Relaxed structures: Fm-3m CrN(100) on I4/mcm KN3(112)

3 cells of CrN(100) on 1 of KN3(112), with [01-1] along [11-1]; the film is strained by −4.3% and −4.6% in the plane and +4.9% along its normal. The learned potential PET-MAD placed the film on the substrate, for up to three pairs of terminations. DFT then relaxed up to 6 Å on each side of the interface, with the rest of the substrate held and the rest of the film rigid, and the same atoms of each slab alone.

The interface (66 Cr, 14 K and 108 N atoms), relaxed in r2SCAN+rVV10:
188
Lattice="5.5027 0 0 0 8.5679 0 0 0 56" pbc="T T F"
N 0.662 6.427 7.308
N 5.132 0.967 7.911
N 5.136 2.143 7.909
N 5.138 3.32 7.901
K 2.355 4.36 7.874
N 5.174 6.428 7.924
K 2.354 8.493 7.873
N 4.171 6.428 8.549
N 2.657 2.143 9.704
N 1.78 2.145 10.488
K 4.556 4.296 10.55
N 1.808 5.249 10.562
N 1.808 6.424 10.556
N 1.805 7.598 10.555
K 4.552 8.562 10.552
N 0.905 2.145 11.271
N 4.923 6.426 12.516
K 1.251 0 13.258
N 4.003 0.96 13.258
N 4.003 2.142 13.258
N 4.003 3.324 13.258
K 1.251 4.284 13.258
N 4.003 6.426 13.258
N 3.083 6.426 14
N 1.587 2.142 15.205
K 3.419 0 15.947
N 0.667 2.142 15.947
K 3.419 4.284 15.947
N 0.667 5.244 15.947
N 0.667 6.426 15.947
N 0.667 7.608 15.947
N 5.25 2.142 16.688
N 3.755 6.426 17.893
K 0.084 0 18.635
N 2.835 0.96 18.635
N 2.835 2.142 18.635
N 2.835 3.324 18.635
K 0.084 4.284 18.635
N 2.835 6.426 18.635
N 1.915 6.426 19.377
N 0.415 2.142 20.599
K 2.264 0.023 21.337
K 2.264 4.261 21.337
N 5.023 5.25 21.303
N 5.024 6.426 21.302
N 5.024 7.602 21.303
N 5.013 2.142 21.351
N 4.107 2.142 22.102
N 2.682 6.426 23.234
N 1.733 6.426 23.922
N 1.593 2.142 24.024
K 4.484 4.332 23.988
K 4.483 8.519 23.988
N 1.592 0.965 24.052
N 1.594 3.319 24.05
N 0.775 6.426 24.6
N 5.007 2.142 26.759
N 4.995 4.985 26.837
Cr 0.871 6.426 26.755
N 4.995 7.868 26.837
Cr 0.895 0.716 26.882
N 2.263 2.143 26.895
Cr 0.895 3.569 26.883
N 2.275 4.996 26.86
N 2.275 7.857 26.86
Cr 3.615 0.732 26.976
Cr 3.615 3.552 26.976
Cr 3.624 6.426 26.961
N 1.005 0.713 28.905
N 3.765 0.715 28.938
N 1.005 3.572 28.906
N 3.765 3.57 28.938
Cr 2.363 5.003 28.93
Cr 5.128 5.003 28.94
N 1.002 6.426 28.912
N 3.764 6.426 28.93
Cr 2.363 7.85 28.93
Cr 5.128 7.85 28.94
Cr 2.359 2.142 28.96
Cr 5.122 2.142 28.951
N 5.245 2.142 31.027
N 5.243 4.999 31.046
Cr 1.119 6.426 31.038
N 5.243 7.854 31.046
Cr 1.113 0.712 31.061
Cr 3.86 0.712 31.066
N 2.489 2.142 31.056
Cr 1.113 3.572 31.061
Cr 3.86 3.573 31.066
N 2.49 4.997 31.051
Cr 3.862 6.426 31.064
N 2.49 7.855 31.051
N 1.241 0.714 33.139
N 3.992 0.714 33.139
Cr 2.617 2.142 33.139
Cr 5.368 2.142 33.139
N 1.241 3.57 33.139
N 3.992 3.57 33.139
Cr 2.617 4.998 33.139
Cr 5.368 4.998 33.139
N 1.241 6.426 33.139
N 3.992 6.426 33.139
Cr 2.617 7.854 33.139
Cr 5.368 7.854 33.139
Cr 1.341 0.714 35.312
Cr 4.092 0.714 35.312
N 2.716 2.142 35.312
N 5.468 2.142 35.312
Cr 1.341 3.57 35.312
Cr 4.092 3.57 35.312
N 2.716 4.998 35.312
N 5.468 4.998 35.312
Cr 1.341 6.426 35.312
Cr 4.092 6.426 35.312
N 2.716 7.854 35.312
N 5.468 7.854 35.312
N 1.44 0.714 37.486
N 4.191 0.714 37.486
Cr 0.065 2.142 37.486
Cr 2.816 2.142 37.486
N 1.44 3.57 37.486
N 4.191 3.57 37.486
Cr 0.065 4.998 37.486
Cr 2.816 4.998 37.486
N 1.44 6.426 37.486
N 4.191 6.426 37.486
Cr 0.065 7.854 37.486
Cr 2.816 7.854 37.486
Cr 1.54 0.714 39.66
Cr 4.291 0.714 39.66
N 0.164 2.142 39.66
N 2.916 2.142 39.66
Cr 1.54 3.57 39.66
Cr 4.291 3.57 39.66
N 0.164 4.998 39.66
N 2.916 4.998 39.66
Cr 1.54 6.426 39.66
Cr 4.291 6.426 39.66
N 0.164 7.854 39.66
N 2.916 7.854 39.66
N 1.639 0.714 41.833
N 4.391 0.714 41.833
Cr 0.264 2.142 41.833
Cr 3.015 2.142 41.833
N 1.639 3.57 41.833
N 4.391 3.57 41.833
Cr 0.264 4.998 41.833
Cr 3.015 4.998 41.833
N 1.639 6.426 41.833
N 4.391 6.426 41.833
Cr 0.264 7.854 41.833
Cr 3.015 7.854 41.833
Cr 1.739 0.714 44.007
Cr 4.49 0.714 44.007
N 0.363 2.142 44.007
N 3.115 2.142 44.007
Cr 1.739 3.57 44.007
Cr 4.49 3.57 44.007
N 0.363 4.998 44.007
N 3.115 4.998 44.007
Cr 1.739 6.426 44.007
Cr 4.49 6.426 44.007
N 0.363 7.854 44.007
N 3.115 7.854 44.007
N 1.839 0.714 46.181
N 4.59 0.714 46.181
Cr 0.463 2.142 46.181
Cr 3.214 2.142 46.181
N 1.839 3.57 46.181
N 4.59 3.57 46.181
Cr 0.463 4.998 46.181
Cr 3.214 4.998 46.181
N 1.839 6.426 46.181
N 4.59 6.426 46.181
Cr 0.463 7.854 46.181
Cr 3.214 7.854 46.181
Cr 1.938 0.714 48.354
Cr 4.69 0.714 48.354
N 0.563 2.142 48.354
N 3.314 2.142 48.354
Cr 1.938 3.57 48.354
Cr 4.69 3.57 48.354
N 0.563 4.998 48.354
N 3.314 4.998 48.354
Cr 1.938 6.426 48.354
Cr 4.69 6.426 48.354
N 0.563 7.854 48.354
N 3.314 7.854 48.354

The strained slab of Fm-3m CrN(100) alone (66 Cr and 66 N atoms), relaxed in r2SCAN+rVV10:
132
Lattice="5.5027 0 0 0 8.5679 0 0 0 35.84" pbc="T T F"
Cr 0.913 0.715 7.338
Cr 3.665 0.715 7.338
N 2.3 2.143 7.271
N 5.051 2.143 7.271
Cr 0.913 3.571 7.338
Cr 3.665 3.571 7.338
N 2.3 4.999 7.271
N 5.051 4.999 7.271
Cr 0.913 6.427 7.338
Cr 3.665 6.427 7.338
N 2.3 7.855 7.271
N 5.051 7.855 7.271
N 1.044 0.715 9.342
N 3.796 0.715 9.342
N 1.044 3.571 9.342
N 3.796 3.571 9.342
N 1.044 6.427 9.342
N 3.796 6.427 9.342
Cr 2.403 2.143 9.371
Cr 5.154 2.143 9.371
Cr 2.403 4.999 9.371
Cr 5.154 4.999 9.371
Cr 2.403 7.855 9.371
Cr 5.154 7.855 9.371
Cr 1.133 0.715 11.488
Cr 3.884 0.715 11.488
N 2.511 2.143 11.476
N 5.263 2.143 11.476
Cr 1.133 3.571 11.488
Cr 3.884 3.571 11.488
N 2.511 4.998 11.476
N 5.263 4.998 11.476
Cr 1.133 6.426 11.488
Cr 3.884 6.426 11.488
N 2.511 7.854 11.476
N 5.263 7.854 11.476
N 1.244 0.714 13.573
N 3.996 0.714 13.573
Cr 2.62 2.142 13.573
Cr 5.371 2.142 13.573
N 1.244 3.57 13.573
N 3.996 3.57 13.573
Cr 2.62 4.998 13.573
Cr 5.371 4.998 13.573
N 1.244 6.426 13.573
N 3.996 6.426 13.573
Cr 2.62 7.854 13.573
Cr 5.371 7.854 13.573
Cr 1.344 0.714 15.746
Cr 4.095 0.714 15.746
N 2.719 2.142 15.746
N 5.471 2.142 15.746
Cr 1.344 3.57 15.746
Cr 4.095 3.57 15.746
N 2.719 4.998 15.746
N 5.471 4.998 15.746
Cr 1.344 6.426 15.746
Cr 4.095 6.426 15.746
N 2.719 7.854 15.746
N 5.471 7.854 15.746
N 1.443 0.714 17.92
N 4.195 0.714 17.92
Cr 0.068 2.142 17.92
Cr 2.819 2.142 17.92
N 1.443 3.57 17.92
N 4.195 3.57 17.92
Cr 0.068 4.998 17.92
Cr 2.819 4.998 17.92
N 1.443 6.426 17.92
N 4.195 6.426 17.92
Cr 0.068 7.854 17.92
Cr 2.819 7.854 17.92
Cr 1.543 0.714 20.094
Cr 4.294 0.714 20.094
N 0.167 2.142 20.094
N 2.919 2.142 20.094
Cr 1.543 3.57 20.094
Cr 4.294 3.57 20.094
N 0.167 4.998 20.094
N 2.919 4.998 20.094
Cr 1.543 6.426 20.094
Cr 4.294 6.426 20.094
N 0.167 7.854 20.094
N 2.919 7.854 20.094
N 1.643 0.714 22.267
N 4.394 0.714 22.267
Cr 0.267 2.142 22.267
Cr 3.018 2.142 22.267
N 1.643 3.57 22.267
N 4.394 3.57 22.267
Cr 0.267 4.998 22.267
Cr 3.018 4.998 22.267
N 1.643 6.426 22.267
N 4.394 6.426 22.267
Cr 0.267 7.854 22.267
Cr 3.018 7.854 22.267
Cr 1.742 0.714 24.441
Cr 4.494 0.714 24.441
N 0.367 2.142 24.441
N 3.118 2.142 24.441
Cr 1.742 3.57 24.441
Cr 4.494 3.57 24.441
N 0.367 4.998 24.441
N 3.118 4.998 24.441
Cr 1.742 6.426 24.441
Cr 4.494 6.426 24.441
N 0.367 7.854 24.441
N 3.118 7.854 24.441
N 1.842 0.714 26.615
N 4.593 0.714 26.615
Cr 0.466 2.142 26.615
Cr 3.218 2.142 26.615
N 1.842 3.57 26.615
N 4.593 3.57 26.615
Cr 0.466 4.998 26.615
Cr 3.218 4.998 26.615
N 1.842 6.426 26.615
N 4.593 6.426 26.615
Cr 0.466 7.854 26.615
Cr 3.218 7.854 26.615
Cr 1.942 0.714 28.788
Cr 4.693 0.714 28.788
N 0.566 2.142 28.788
N 3.317 2.142 28.788
Cr 1.942 3.57 28.788
Cr 4.693 3.57 28.788
N 0.566 4.998 28.788
N 3.317 4.998 28.788
Cr 1.942 6.426 28.788
Cr 4.693 6.426 28.788
N 0.566 7.854 28.788
N 3.317 7.854 28.788
